Relaxed structures from a DFT study of an adatom of Ti on free-standing monolayer 2H-MoTe2

They can include metastable forms and reference structures, such as a clean host or a free molecule. Learned potentials proposed many of the starting structures, and made any amorphous part.

A slab (Mo36Te72Ti, charge +1, net moment 3 μB), relaxed in HSE06:
109
Lattice="21.0747 0 0 -10.5374 18.2512 0 0 0 20" pbc="T T F"
Te 3.5 2.027 7.416
Te 7.012 2.028 7.401
Te 10.534 2.03 7.375
Te 14.056 2.031 7.398
Te 17.567 2.036 7.419
Te -0.004 2.083 7.43
Te -1.768 5.082 7.405
Te 1.767 5.077 7.409
Te 5.268 5.064 7.386
Te 8.779 5.065 7.374
Te 12.291 5.066 7.375
Te 15.803 5.068 7.386
Te -3.512 8.117 7.372
Te 0.002 8.111 7.382
Te 3.515 8.117 7.372
Te 7.023 8.102 7.373
Te 10.537 8.103 7.369
Te 14.052 8.103 7.372
Te -5.26 11.144 7.368
Te 5.267 11.15 7.369
Te 8.778 11.141 7.387
Te 12.303 11.141 7.388
Te -1.753 11.157 7.372
Te 1.759 11.158 7.374
Te -7.011 14.168 7.367
Te -3.524 14.204 7.396
Te 0.002 14.202 7.372
Te 3.527 14.207 7.394
Te 7.025 14.183 7.385
Te 10.53 14.158 7.39
Te -5.291 17.246 7.401
Te -1.761 17.242 7.378
Te 1.757 17.244 7.38
Te 5.284 17.252 7.402
Te -8.832 17.22 7.521
Te 8.811 17.234 7.507
Mo 3.55 0.031 9.226
Mo 10.534 0.005 9.167
Mo 17.521 0.034 9.227
Mo 8.784 3.044 9.169
Mo 12.285 3.043 9.169
Mo 1.779 3.07 9.225
Mo 5.256 3.052 9.195
Mo 15.809 3.055 9.195
Mo 19.291 3.081 9.224
Mo -0.002 6.094 9.187
Mo 3.53 6.106 9.177
Mo 7.026 6.077 9.166
Mo 10.535 6.08 9.161
Mo 14.046 6.08 9.166
Mo 17.546 6.106 9.177
Mo -5.266 9.124 9.161
Mo -1.755 9.131 9.164
Mo 1.76 9.13 9.164
Mo 5.269 9.127 9.161
Mo 8.78 9.106 9.162
Mo 12.296 9.106 9.162
Mo 10.54 12.138 9.181
Mo -6.995 12.151 9.173
Mo -3.513 12.156 9.164
Mo 0.001 12.174 9.16
Mo 3.519 12.162 9.164
Mo 7.006 12.156 9.173
Mo 8.777 15.098 9.21
Mo 12.321 15.056 9.201
Mo -5.294 15.215 9.187
Mo -1.748 15.217 9.167
Mo 1.752 15.216 9.167
Mo 5.291 15.221 9.188
Mo -3.512 18.24 9.18
Mo 3.506 18.247 9.181
Mo -0.023 0.157 9.281
Te 1.755 11.16 10.95
Te -3.506 14.191 10.947
Te -8.741 17.159 10.931
Te 3.535 2.049 11.013
Te 7.036 2.029 10.96
Te 10.534 2.029 10.959
Te 14.031 2.033 10.963
Te 17.532 2.058 11.01
Te -0.005 2.211 11.03
Te -1.785 5.142 10.982
Te 1.784 5.137 10.979
Te 5.281 5.089 10.97
Te 8.785 5.07 10.955
Te 12.286 5.072 10.954
Te 15.79 5.092 10.97
Te -3.516 8.135 10.959
Te 0.002 8.135 10.96
Te 3.519 8.135 10.959
Te 7.024 8.106 10.95
Te 10.537 8.102 10.952
Te 14.051 8.107 10.951
Te -5.252 11.135 10.961
Te 5.259 11.14 10.96
Te 8.771 11.122 10.953
Te 12.311 11.122 10.952
Te -1.75 11.159 10.951
Te -6.984 14.136 11.006
Te 6.995 14.145 10.994
Te 10.538 14.112 11.005
Te 0.001 14.196 10.955
Te 3.509 14.193 10.951
Te -5.237 17.229 10.991
Te -1.747 17.235 10.962
Te 1.742 17.237 10.96
Te 5.228 17.235 10.991
Te 8.718 17.173 10.95
Ti 0.006 0.031 12.633

A slab (Mo36Te72Ti, charge +1, net moment 3 μB), relaxed in HSE06:
109
Lattice="21.0747 0 0 -10.5374 18.2512 0 0 0 20" pbc="T T F"
Te 0 2.044 7.264
Te 3.521 2.033 7.255
Te 7.027 2.031 7.258
Te 10.538 2.03 7.254
Te 14.048 2.031 7.258
Te 17.554 2.032 7.256
Te -1.762 5.072 7.259
Te 1.762 5.072 7.259
Te 5.273 5.07 7.258
Te 8.783 5.071 7.252
Te 12.292 5.071 7.252
Te 15.802 5.069 7.258
Te -3.515 8.112 7.252
Te 0 8.108 7.256
Te 3.515 8.112 7.252
Te 7.027 8.111 7.253
Te 10.538 8.11 7.252
Te 14.048 8.11 7.253
Te -5.269 11.151 7.253
Te -1.757 11.153 7.252
Te 1.757 11.153 7.252
Te 5.27 11.151 7.252
Te 8.783 11.151 7.258
Te 12.292 11.151 7.259
Te -7.025 14.189 7.259
Te -3.516 14.198 7.257
Te 0 14.197 7.253
Te 3.516 14.198 7.256
Te 7.026 14.19 7.26
Te 10.537 14.186 7.256
Te -8.767 17.229 7.265
Te -5.264 17.241 7.26
Te -1.754 17.239 7.252
Te 1.755 17.239 7.253
Te 5.264 17.241 7.26
Te 8.767 17.229 7.264
Mo -0.001 0 9.021
Mo 7.031 0.002 9.046
Mo 10.537 0.002 9.042
Mo 14.044 0.002 9.046
Mo 8.783 3.046 9.043
Mo 12.292 3.045 9.043
Mo -3.517 6.088 9.045
Mo 0 6.077 9.047
Mo 3.517 6.088 9.045
Mo 7.029 6.084 9.043
Mo 10.537 6.084 9.042
Mo 14.046 6.084 9.043
Mo -5.27 9.125 9.042
Mo -1.758 9.124 9.041
Mo 1.759 9.124 9.041
Mo 5.27 9.125 9.042
Mo 8.784 9.122 9.043
Mo 12.292 9.122 9.043
Mo -7.023 12.162 9.046
Mo -3.515 12.166 9.042
Mo 0 12.167 9.04
Mo 3.515 12.166 9.041
Mo 7.024 12.161 9.046
Mo -5.275 15.213 9.048
Mo -1.756 15.212 9.042
Mo 1.757 15.212 9.042
Mo 5.274 15.213 9.048
Mo 3.526 0.017 9.053
Mo 17.55 0.016 9.054
Mo 1.778 3.045 9.053
Mo 5.269 3.042 9.051
Mo 15.805 3.042 9.052
Mo 19.297 3.046 9.053
Mo 10.537 12.167 9.052
Mo 8.789 15.191 9.054
Mo 12.287 15.189 9.053
Te 0 2.04 10.805
Te 3.525 2.036 10.846
Te 7.035 2.031 10.834
Te 10.538 2.029 10.831
Te 14.041 2.031 10.835
Te 17.55 2.036 10.846
Te -1.765 5.084 10.835
Te 1.766 5.084 10.835
Te 5.276 5.077 10.834
Te 8.784 5.072 10.832
Te 12.291 5.072 10.832
Te 15.799 5.077 10.834
Te -3.515 8.117 10.832
Te 0 8.114 10.828
Te 3.515 8.117 10.832
Te 7.026 8.111 10.831
Te 10.537 8.108 10.832
Te 14.049 8.111 10.831
Te -5.265 11.149 10.832
Te 5.266 11.149 10.832
Te 8.779 11.144 10.834
Te 12.296 11.144 10.834
Te -1.755 11.154 10.828
Te 1.756 11.154 10.828
Te -7.017 14.18 10.836
Te -3.51 14.194 10.829
Te 0 14.195 10.828
Te 3.511 14.194 10.829
Te 7.018 14.18 10.835
Te 10.538 14.181 10.846
Te -8.771 17.232 10.805
Te -5.252 17.239 10.836
Te -1.75 17.237 10.833
Te 1.751 17.237 10.832
Te 5.252 17.239 10.836
Te 8.771 17.231 10.808
Ti 0.005 0.004 12.748

A slab (Mo36Te72Ti, net moment 4 μB), relaxed in HSE06:
109
Lattice="21.0747 0 0 -10.5374 18.2512 0 0 0 20" pbc="T T F"
Te 0 2.035 7.299
Te 3.523 2.035 7.264
Te 7.026 2.029 7.274
Te 10.537 2.029 7.266
Te 14.049 2.029 7.273
Te 17.551 2.035 7.263
Te -1.761 5.074 7.273
Te 1.76 5.073 7.274
Te 5.27 5.07 7.275
Te 8.782 5.071 7.266
Te 12.292 5.071 7.265
Te 15.804 5.071 7.273
Te -3.514 8.115 7.264
Te 0 8.109 7.27
Te 3.513 8.114 7.265
Te 7.026 8.111 7.268
Te 10.537 8.111 7.266
Te 14.048 8.111 7.266
Te -5.267 11.151 7.263
Te -1.756 11.153 7.264
Te 1.757 11.153 7.265
Te 5.267 11.15 7.264
Te 8.781 11.152 7.275
Te 12.293 11.152 7.274
Te -7.024 14.19 7.273
Te -3.514 14.196 7.269
Te 0 14.195 7.264
Te 3.515 14.196 7.27
Te 7.024 14.189 7.273
Te 10.537 14.182 7.264
Te -8.775 17.234 7.299
Te -5.263 17.239 7.272
Te -1.753 17.237 7.263
Te 1.753 17.237 7.263
Te 5.264 17.239 7.272
Te 8.776 17.234 7.3
Mo 0 0.001 9.071
Mo 3.552 0.036 9.066
Mo 10.538 0 9.052
Mo 17.524 0.036 9.065
Mo 5.268 3.041 9.064
Mo 8.785 3.045 9.055
Mo 12.29 3.045 9.054
Mo 15.807 3.042 9.063
Mo 1.806 3.057 9.067
Mo 19.268 3.058 9.065
Mo -3.515 6.096 9.057
Mo 0 6.083 9.063
Mo 3.514 6.096 9.058
Mo 7.029 6.085 9.056
Mo 10.537 6.084 9.054
Mo 14.045 6.085 9.055
Mo -5.268 9.126 9.053
Mo -1.758 9.127 9.053
Mo 1.758 9.127 9.054
Mo 5.268 9.126 9.054
Mo 8.782 9.121 9.056
Mo 12.292 9.121 9.055
Mo -7.015 12.16 9.056
Mo -3.512 12.165 9.052
Mo 0 12.167 9.051
Mo 3.512 12.165 9.053
Mo 7.015 12.16 9.057
Mo 10.537 12.168 9.064
Mo -5.269 15.209 9.061
Mo -1.753 15.21 9.052
Mo 1.754 15.21 9.052
Mo 5.269 15.21 9.061
Mo 8.793 15.157 9.066
Mo 12.282 15.157 9.065
Mo -3.501 18.247 9.056
Mo 3.501 18.247 9.056
Te 7.035 2.028 10.842
Te 10.538 2.028 10.841
Te 14.04 2.028 10.841
Te -0.001 2.065 10.834
Te -1.768 5.087 10.848
Te 1.766 5.087 10.849
Te 5.273 5.077 10.843
Te 8.784 5.071 10.843
Te 12.291 5.071 10.843
Te 15.801 5.078 10.842
Te -3.514 8.12 10.843
Te 0 8.118 10.841
Te 3.514 8.119 10.845
Te 7.025 8.112 10.842
Te 10.537 8.109 10.843
Te 14.05 8.112 10.841
Te -5.263 11.149 10.843
Te 5.262 11.149 10.844
Te 8.776 11.145 10.843
Te 12.298 11.145 10.842
Te -1.755 11.155 10.839
Te 1.754 11.155 10.839
Te -7.015 14.178 10.847
Te -3.507 14.192 10.84
Te 0 14.194 10.838
Te 3.507 14.193 10.84
Te 7.015 14.178 10.848
Te -8.749 17.219 10.833
Te -5.248 17.237 10.847
Te -1.748 17.235 10.843
Te 1.749 17.235 10.843
Te 5.249 17.238 10.847
Te 8.75 17.219 10.833
Te 3.532 2.039 10.87
Te 17.542 2.04 10.869
Te 10.537 14.172 10.87
Ti 0 0 12.737

A slab (Mo36Te72Ti, net moment 4 μB), relaxed in HSE06:
109
Lattice="21.0747 0 0 -10.5374 18.2512 0 0 0 20" pbc="T T F"
Te -5.218 17.222 7.347
Te 3.528 2.046 7.399
Te 7.035 2.02 7.391
Te 10.545 2.029 7.374
Te 14.048 2.03 7.385
Te 17.552 2.019 7.412
Te -1.76 5.058 7.401
Te 1.761 5.089 7.375
Te 5.27 5.078 7.389
Te 8.784 5.072 7.374
Te 12.295 5.075 7.379
Te 15.808 5.065 7.4
Te -3.516 8.112 7.382
Te -0.003 8.1 7.397
Te 3.514 8.118 7.375
Te 7.03 8.118 7.378
Te 10.54 8.117 7.379
Te 14.047 8.115 7.379
Te -1.756 11.148 7.375
Te -5.27 11.154 7.38
Te 1.756 11.151 7.378
Te 5.266 11.152 7.377
Te 8.785 11.159 7.388
Te 12.289 11.17 7.406
Te -7.033 14.207 7.394
Te -3.516 14.194 7.398
Te 0.004 14.187 7.374
Te 3.514 14.192 7.382
Te 7.025 14.189 7.414
Te 10.528 14.21 7.415
Te -1.735 17.229 7.368
Te 1.755 17.23 7.374
Te 5.255 17.238 7.405
Te 8.733 17.218 7.415
Te 0.005 1.999 7.509
Te -8.794 17.29 7.529
Mo 3.701 0.022 9.194
Mo 14.022 0.003 9.174
Mo 17.52 0.001 9.213
Mo 8.797 3.044 9.162
Mo 12.293 3.046 9.166
Mo 15.792 3.032 9.191
Mo 1.827 3.132 9.206
Mo 5.29 3.054 9.178
Mo 19.251 3.067 9.214
Mo -3.509 6.098 9.18
Mo 0.004 6.069 9.188
Mo 3.506 6.108 9.174
Mo 7.034 6.094 9.164
Mo 10.537 6.088 9.164
Mo 14.044 6.092 9.17
Mo -1.764 9.13 9.17
Mo 1.763 9.128 9.168
Mo 5.268 9.128 9.165
Mo 8.786 9.129 9.169
Mo 12.295 9.124 9.171
Mo 15.802 9.128 9.169
Mo 7.016 12.143 9.178
Mo -7.005 12.176 9.179
Mo -3.509 12.151 9.168
Mo -0.003 12.162 9.164
Mo 3.51 12.165 9.168
Mo 10.52 12.177 9.194
Mo 12.294 15.145 9.213
Mo -5.275 15.225 9.183
Mo -1.738 15.211 9.165
Mo 1.755 15.202 9.166
Mo 5.251 15.201 9.189
Mo 8.767 15.191 9.222
Mo -3.478 18.218 9.17
Mo 0.007 18.247 9.161
Mo 10.364 18.184 9.287
Te 7.051 2.021 10.946
Te 0.017 2.109 10.943
Te -3.5 14.188 10.944
Te -8.692 17.25 10.897
Te 10.541 2.027 10.95
Te 14.025 2.029 10.967
Te 17.522 2.033 11.003
Te 3.563 2.056 10.987
Te -1.773 5.1 10.986
Te 1.778 5.127 11.002
Te 5.281 5.087 10.952
Te 8.785 5.071 10.951
Te 12.288 5.074 10.953
Te 15.796 5.08 10.959
Te -3.518 8.125 10.962
Te -0.001 8.119 10.953
Te 3.519 8.128 10.961
Te 7.027 8.114 10.952
Te 10.538 8.11 10.956
Te 14.048 8.115 10.96
Te -5.26 11.147 10.963
Te 5.255 11.141 10.961
Te 8.773 11.139 10.971
Te -1.753 11.152 10.959
Te 1.752 11.153 10.954
Te 12.3 11.151 10.956
Te 6.988 14.15 10.975
Te -6.999 14.177 10.987
Te 0.003 14.187 10.954
Te 3.494 14.183 10.965
Te 10.532 14.178 11.006
Te -5.181 17.218 11.016
Te -1.726 17.228 10.96
Te 1.742 17.228 10.958
Te 5.204 17.23 10.975
Te 8.596 17.143 11.114
Ti -10.485 18.244 12.653

A slab (Mo36Te72Ti, charge -1, net moment 3 μB), relaxed in HSE06:
109
Lattice="21.0747 0 0 -10.5374 18.2512 0 0 0 20" pbc="T T F"
Te 7.013 2.038 7.434
Te 10.539 2.023 7.42
Te 14.072 2.021 7.443
Te 3.523 2.11 7.382
Te 1.762 5.099 7.439
Te 5.274 5.091 7.42
Te 8.785 5.068 7.413
Te 12.301 5.06 7.415
Te 15.815 5.059 7.428
Te -3.51 8.111 7.416
Te -0.004 8.115 7.418
Te 3.504 8.126 7.407
Te 7.015 8.107 7.404
Te 10.535 8.099 7.406
Te 14.055 8.105 7.425
Te -1.757 11.15 7.424
Te 5.245 11.138 7.398
Te 8.755 11.128 7.43
Te 12.284 11.141 7.427
Te -5.265 11.153 7.416
Te 1.747 11.154 7.409
Te 10.487 14.119 7.355
Te -3.488 14.18 7.393
Te 0.002 14.196 7.417
Te 3.516 14.196 7.432
Te 6.993 14.157 7.398
Te -1.759 17.232 7.423
Te 1.761 17.235 7.413
Te 5.286 17.236 7.426
Te 17.596 2.022 7.458
Te 0.03 2.072 7.455
Te -1.757 5.066 7.456
Te -7.03 14.196 7.47
Te -5.29 17.241 7.477
Te -8.767 17.222 7.582
Te 8.841 17.202 7.56
Mo 7.052 0.013 9.214
Mo 17.509 0.016 9.247
Mo 3.576 0.222 9.246
Mo 8.785 3.05 9.204
Mo 12.295 3.038 9.206
Mo 15.831 3.046 9.231
Mo 1.817 3.097 9.237
Mo 5.257 3.084 9.223
Mo -0.001 6.111 9.226
Mo 3.527 6.124 9.207
Mo 7.033 6.095 9.199
Mo 10.544 6.078 9.198
Mo 14.054 6.07 9.206
Mo 17.549 6.101 9.218
Mo -5.254 9.127 9.204
Mo -1.755 9.12 9.207
Mo 1.75 9.135 9.203
Mo 5.259 9.127 9.196
Mo 8.769 9.091 9.197
Mo 12.28 9.106 9.2
Mo 3.505 12.147 9.2
Mo 6.967 12.141 9.204
Mo 10.509 12.145 9.214
Mo 14.057 12.124 9.211
Mo -3.505 12.172 9.208
Mo 0.007 12.168 9.203
Mo 8.752 15.008 9.227
Mo 12.134 15.003 9.241
Mo -5.176 15.154 9.227
Mo -1.754 15.193 9.208
Mo 1.751 15.214 9.204
Mo 5.282 15.209 9.216
Mo 0.01 18.242 9.204
Mo 3.514 18.225 9.213
Mo 0.015 0.162 9.31
Mo -1.75 3.059 9.264
Te 8.747 17.131 10.925
Te -8.682 17.165 10.922
Te 7.031 2.042 10.991
Te 10.537 2.023 10.987
Te 14.049 2.019 10.989
Te 17.562 2.03 11.039
Te -1.77 5.12 11.013
Te 1.781 5.137 11.006
Te 5.285 5.111 10.998
Te 8.787 5.074 10.986
Te 12.294 5.064 10.99
Te 15.802 5.078 11.007
Te -3.515 8.126 11.002
Te 0.001 8.135 11.006
Te 3.511 8.136 10.995
Te 7.016 8.11 10.989
Te 10.532 8.098 10.989
Te 14.051 8.109 10.98
Te -5.261 11.145 10.997
Te 5.241 11.131 10.999
Te 8.746 11.113 10.977
Te 12.285 11.127 10.988
Te -1.752 11.152 10.987
Te 1.75 11.156 10.994
Te 6.971 14.127 11.031
Te -7.012 14.159 10.983
Te -3.471 14.17 11.037
Te 0.006 14.193 10.992
Te 3.505 14.186 10.979
Te -5.246 17.241 10.982
Te -1.747 17.231 10.992
Te 1.75 17.23 10.999
Te 5.242 17.22 11.023
Te 3.545 2.135 11.098
Te 0.037 2.216 11.143
Te 10.473 14.085 11.106
Ti 10.532 18.167 12.645

A slab (Mo36Te72Ti, charge +2, net moment 2 μB), relaxed in rev-vdW-DF2:
109
Lattice="21.2289 0 0 -10.6145 18.3848 0 0 0 20" pbc="T T F"
Te 0 2.04 7.446
Te 3.546 2.048 7.383
Te 7.077 2.05 7.37
Te 10.615 2.048 7.355
Te 14.153 2.05 7.371
Te 17.683 2.047 7.384
Te -1.778 5.097 7.384
Te 1.778 5.098 7.384
Te 5.314 5.104 7.37
Te 8.848 5.108 7.353
Te 12.381 5.108 7.353
Te 15.916 5.104 7.371
Te -3.543 8.168 7.358
Te 0 8.156 7.371
Te 3.543 8.168 7.358
Te 7.081 8.168 7.355
Te 10.615 8.167 7.353
Te 14.148 8.168 7.356
Te -5.313 11.232 7.358
Te -1.773 11.233 7.358
Te 1.772 11.234 7.358
Te 5.313 11.233 7.358
Te 8.851 11.231 7.371
Te 12.378 11.231 7.37
Te -7.09 14.296 7.383
Te -3.552 14.307 7.371
Te 0 14.303 7.357
Te 3.552 14.307 7.371
Te 7.09 14.296 7.383
Te 10.614 14.29 7.383
Te -8.848 17.365 7.446
Te -5.311 17.376 7.383
Te -1.769 17.37 7.358
Te 1.77 17.37 7.358
Te 5.311 17.376 7.384
Te 8.848 17.365 7.446
Mo 3.569 0.035 9.223
Mo 7.086 0.007 9.183
Mo 10.615 0.007 9.17
Mo 14.142 0.006 9.184
Mo 17.661 0.035 9.224
Mo 1.815 3.072 9.223
Mo 5.312 3.067 9.196
Mo 8.851 3.071 9.172
Mo 12.378 3.071 9.173
Mo 15.918 3.067 9.197
Mo 19.415 3.072 9.224
Mo 0 6.11 9.192
Mo 3.55 6.134 9.183
Mo 7.085 6.129 9.172
Mo 10.615 6.128 9.168
Mo 14.144 6.129 9.173
Mo 17.68 6.134 9.184
Mo -1.775 9.188 9.172
Mo 1.775 9.188 9.171
Mo 5.313 9.19 9.17
Mo 8.849 9.183 9.172
Mo 12.38 9.183 9.173
Mo 15.916 9.189 9.17
Mo 7.077 12.244 9.183
Mo 14.152 12.244 9.183
Mo -3.546 12.253 9.171
Mo 0 12.257 9.167
Mo 3.545 12.253 9.171
Mo 10.615 12.251 9.196
Mo -5.324 15.331 9.192
Mo -1.77 15.328 9.171
Mo 1.769 15.328 9.171
Mo 5.324 15.33 9.192
Mo 8.861 15.277 9.223
Mo 12.368 15.277 9.223
Mo 0 0 9.264
Te 10.614 2.047 10.985
Te 0.001 2.13 10.993
Te 3.581 2.067 11.041
Te 7.101 2.051 10.995
Te 14.128 2.051 10.995
Te 17.649 2.067 11.043
Te -1.792 5.148 11.012
Te 1.793 5.148 11.012
Te 5.327 5.125 10.995
Te 8.853 5.111 10.986
Te 12.376 5.111 10.987
Te 15.903 5.124 10.996
Te -3.546 8.183 10.989
Te 0 8.178 10.985
Te 3.546 8.183 10.989
Te 7.08 8.169 10.985
Te 10.614 8.162 10.986
Te 14.149 8.169 10.985
Te -5.301 11.223 10.989
Te -1.768 11.236 10.98
Te 1.768 11.236 10.98
Te 5.301 11.223 10.989
Te 8.84 11.209 10.995
Te 12.389 11.209 10.995
Te 10.615 14.25 11.042
Te -7.053 14.258 11.011
Te -3.533 14.296 10.984
Te 0 14.299 10.98
Te 3.532 14.296 10.984
Te 7.053 14.258 11.012
Te -8.769 17.32 10.993
Te 8.77 17.319 10.993
Te -5.26 17.364 11.012
Te -1.755 17.364 10.988
Te 1.755 17.364 10.989
Te 5.26 17.363 11.012
Ti 0.001 -0.001 12.647

A slab (Mo36Te72Ti, charge +1, net moment 3 μB), relaxed in r2SCAN+rVV10:
109
Lattice="21.2375 0 0 -10.6187 18.3922 0 0 0 20" pbc="T T F"
Te 3.548 2.048 7.284
Te 7.08 2.047 7.284
Te 10.619 2.046 7.278
Te 14.157 2.047 7.285
Te 17.689 2.048 7.285
Te 0 2.058 7.3
Te -1.776 5.11 7.287
Te 1.775 5.11 7.286
Te 5.313 5.108 7.284
Te 8.85 5.11 7.277
Te 12.387 5.11 7.277
Te 15.924 5.108 7.285
Te -3.543 8.174 7.277
Te 0 8.169 7.283
Te 3.542 8.174 7.277
Te 7.081 8.173 7.278
Te 10.618 8.172 7.276
Te 14.156 8.173 7.278
Te -5.311 11.237 7.278
Te -1.771 11.239 7.277
Te 1.771 11.239 7.277
Te 5.311 11.238 7.277
Te 8.851 11.237 7.285
Te 12.386 11.237 7.285
Te -7.081 14.299 7.287
Te -3.544 14.308 7.283
Te 0 14.306 7.278
Te 3.544 14.308 7.284
Te 7.081 14.299 7.287
Te 10.619 14.295 7.284
Te -8.836 17.363 7.301
Te -5.305 17.374 7.287
Te -1.769 17.373 7.278
Te 1.769 17.373 7.278
Te 5.305 17.375 7.287
Te 8.836 17.363 7.301
Mo 0 0 9.066
Mo 3.557 0.019 9.091
Mo 7.086 0.003 9.079
Mo 10.619 0.002 9.074
Mo 14.151 0.002 9.08
Mo 17.681 0.019 9.092
Mo 1.795 3.071 9.091
Mo 5.311 3.066 9.086
Mo 8.851 3.069 9.075
Mo 12.386 3.069 9.076
Mo 15.927 3.066 9.087
Mo 19.442 3.07 9.091
Mo 0 6.123 9.082
Mo 3.545 6.135 9.079
Mo 7.084 6.131 9.075
Mo 10.619 6.131 9.073
Mo 14.153 6.131 9.076
Mo 17.692 6.136 9.079
Mo -1.773 9.194 9.074
Mo 1.772 9.194 9.074
Mo 5.312 9.195 9.074
Mo 8.851 9.192 9.075
Mo 12.386 9.192 9.075
Mo 15.926 9.195 9.074
Mo -3.542 12.259 9.074
Mo 0 12.261 9.072
Mo 3.542 12.259 9.074
Mo 7.077 12.254 9.079
Mo 10.618 12.26 9.087
Mo 14.16 12.254 9.079
Mo -5.316 15.33 9.082
Mo -1.77 15.33 9.074
Mo 1.769 15.33 9.074
Mo 5.316 15.331 9.083
Mo 8.857 15.302 9.091
Mo 12.38 15.302 9.091
Te 7.09 2.047 10.875
Te 10.619 2.045 10.871
Te 14.147 2.047 10.875
Te 0 2.065 10.855
Te 3.555 2.053 10.892
Te 17.683 2.052 10.893
Te -1.782 5.126 10.878
Te 1.781 5.126 10.879
Te 5.318 5.117 10.875
Te 8.852 5.111 10.872
Te 12.385 5.111 10.872
Te 15.919 5.117 10.875
Te -3.543 8.18 10.872
Te 0 8.177 10.869
Te 3.543 8.18 10.872
Te 7.081 8.173 10.87
Te 10.618 8.17 10.872
Te 14.156 8.173 10.871
Te -5.306 11.234 10.873
Te -1.769 11.24 10.868
Te 1.769 11.24 10.868
Te 5.305 11.234 10.873
Te 8.846 11.228 10.875
Te 12.391 11.228 10.875
Te -7.07 14.287 10.879
Te -3.537 14.303 10.869
Te 0 14.304 10.868
Te 3.536 14.303 10.869
Te 7.07 14.286 10.879
Te 10.619 14.287 10.893
Te -8.832 17.36 10.855
Te -5.289 17.372 10.879
Te -1.763 17.37 10.873
Te 1.763 17.37 10.873
Te 5.289 17.372 10.88
Te 8.832 17.359 10.856
Ti 0 0.002 12.724

A slab (Mo36Te72Ti, charge +1, net moment 3 μB), relaxed in rev-vdW-DF2:
109
Lattice="21.2289 0 0 -10.6145 18.3848 0 0 0 20" pbc="T T F"
Te 7.082 2.048 7.372
Te 10.619 2.048 7.365
Te 14.157 2.05 7.378
Te 17.69 2.047 7.395
Te 3.551 2.05 7.369
Te -1.775 5.099 7.392
Te 1.774 5.105 7.382
Te 5.314 5.108 7.372
Te 8.852 5.111 7.362
Te 12.387 5.111 7.368
Te 15.922 5.105 7.387
Te -3.54 8.169 7.375
Te -0.002 8.159 7.382
Te 3.541 8.171 7.364
Te 7.083 8.173 7.365
Te 10.619 8.173 7.368
Te 14.152 8.172 7.373
Te -5.309 11.234 7.375
Te -1.772 11.232 7.371
Te 1.769 11.233 7.368
Te 5.309 11.233 7.365
Te 8.853 11.237 7.378
Te 12.382 11.239 7.387
Te -7.084 14.299 7.392
Te -3.547 14.303 7.382
Te -0.001 14.299 7.368
Te 3.544 14.303 7.374
Te 7.082 14.295 7.385
Te 10.617 14.297 7.397
Te -5.303 17.369 7.381
Te -1.766 17.365 7.364
Te 1.768 17.366 7.366
Te 5.305 17.37 7.384
Te 8.843 17.362 7.439
Te 0.001 2.034 7.45
Te -8.851 17.368 7.451
Mo 3.577 0.041 9.206
Mo 7.091 0.003 9.183
Mo 10.614 0.003 9.176
Mo 14.141 0.004 9.186
Mo 17.659 0.015 9.218
Mo 1.823 3.076 9.207
Mo 5.312 3.066 9.19
Mo 8.853 3.072 9.176
Mo 12.383 3.07 9.182
Mo 15.92 3.063 9.205
Mo 19.427 3.077 9.229
Mo -3.541 6.136 9.196
Mo 0 6.114 9.199
Mo 3.547 6.136 9.184
Mo 7.087 6.131 9.176
Mo 10.616 6.13 9.178
Mo 14.148 6.132 9.187
Mo -5.309 9.192 9.187
Mo -1.772 9.191 9.186
Mo 1.775 9.19 9.18
Mo 5.31 9.19 9.176
Mo 8.85 9.19 9.182
Mo 12.383 9.189 9.187
Mo 7.073 12.244 9.187
Mo -7.07 12.251 9.197
Mo -3.539 12.253 9.186
Mo -0.001 12.255 9.178
Mo 3.54 12.254 9.178
Mo 10.612 12.257 9.205
Mo -5.317 15.328 9.199
Mo -1.767 15.327 9.18
Mo 1.767 15.324 9.178
Mo 5.311 15.323 9.194
Mo 8.844 15.287 9.22
Mo 12.381 15.286 9.229
Mo 10.596 18.372 9.259
Te 7.095 2.05 10.992
Te 10.615 2.046 10.989
Te 14.135 2.046 11.002
Te 0.021 2.114 11.003
Te 3.574 2.062 11.031
Te 17.666 2.051 11.036
Te -1.784 5.139 11.022
Te 1.793 5.135 11.009
Te 5.323 5.119 10.991
Te 8.851 5.11 10.99
Te 12.378 5.11 10.995
Te 15.911 5.118 11.004
Te -3.541 8.182 11.003
Te 0.004 8.175 10.994
Te 3.546 8.179 10.993
Te 7.079 8.17 10.989
Te 10.614 8.167 10.995
Te 14.151 8.172 10.999
Te -5.298 11.227 11.003
Te -1.765 11.236 10.995
Te 1.769 11.235 10.989
Te 5.3 11.225 10.993
Te 8.838 11.219 11.002
Te 12.388 11.222 11.004
Te -7.053 14.271 11.022
Te -3.531 14.299 10.994
Te 0 14.298 10.989
Te 3.529 14.295 10.991
Te 7.049 14.262 11.012
Te 10.611 14.275 11.037
Te -8.77 17.346 11.003
Te -5.268 17.371 11.008
Te -1.757 17.366 10.994
Te 1.757 17.363 10.993
Te 5.262 17.359 11.012
Te 8.727 17.295 11.05
Ti 10.588 18.366 12.638
